Relaxed point defects in InAgCd2S4 (Cmmm)

Each is one defect in a periodic cell, named by the atoms that it adds and removes. Nearby atoms may have rearranged, and its site needn't be the most stable one. Unless it was free, the lattice is the bulk crystal's, which may come from another functional.

One Ag vacancy (Ag7Cd16In8S32), relaxed in r2SCAN+rVV10:
63
Lattice="-7.6898 0 7.6121 0 0 -15.2241 0 -10.8325 0" pbc="T T T"
Cd -1.916 -8.128 -13.319
Cd -1.916 -2.705 -13.319
S -1.876 0 -13.332
S 0 -8.164 -11.418
In -3.845 -5.416 -11.412
Ag 0 -5.416 -11.418
S 0 -2.668 -11.418
Ag -3.845 0 -11.386
In 0 0 -11.418
S -1.811 0 -9.576
Cd -5.748 -8.147 -9.503
Cd -1.942 -8.147 -9.503
S -5.717 -5.416 -9.532
S -1.973 -5.416 -9.532
Cd -5.748 -2.686 -9.503
Cd -1.942 -2.686 -9.503
S -3.845 -7.985 -7.612
Ag -7.683 -5.416 -7.612
In -3.845 -5.416 -7.612
Ag -0.006 -5.416 -7.612
S -3.845 -2.848 -7.612
In -7.664 0 -7.612
In -0.026 0 -7.612
Cd -5.748 -8.147 -5.721
Cd -1.942 -8.147 -5.721
S -5.717 -5.416 -5.692
S -1.973 -5.416 -5.692
Cd -5.748 -2.686 -5.721
Cd -1.942 -2.686 -5.721
S -5.879 0 -5.648
S -1.811 0 -5.648
S 0 -8.164 -3.806
S -3.845 -8.041 -3.796
In -3.845 -5.416 -3.812
Ag 0 -5.416 -3.806
S -3.845 -2.792 -3.796
S 0 -2.668 -3.806
Ag -3.845 0 -3.838
In 0 0 -3.806
Cd -5.773 -8.128 -1.905
Cd -1.916 -8.128 -1.905
S -5.698 -5.416 -1.89
S -1.992 -5.416 -1.89
Cd -5.773 -2.705 -1.905
Cd -1.916 -2.705 -1.905
S -5.814 0 -1.892
S -1.876 0 -1.892
S -7.688 -8.203 0
S -0.002 -8.203 0
S -3.845 -8.053 0
In -3.845 -5.416 0
S -3.845 -2.779 0
S -7.688 -2.629 0
S -0.002 -2.629 0
Ag -3.845 0 0
Cd -5.773 -8.128 1.905
S -5.698 -5.416 1.89
S -1.992 -5.416 1.89
Cd -5.773 -2.705 1.905
S -5.814 0 1.892
S -3.845 -8.041 3.796
S -3.845 -2.792 3.796
S -5.879 0 5.648
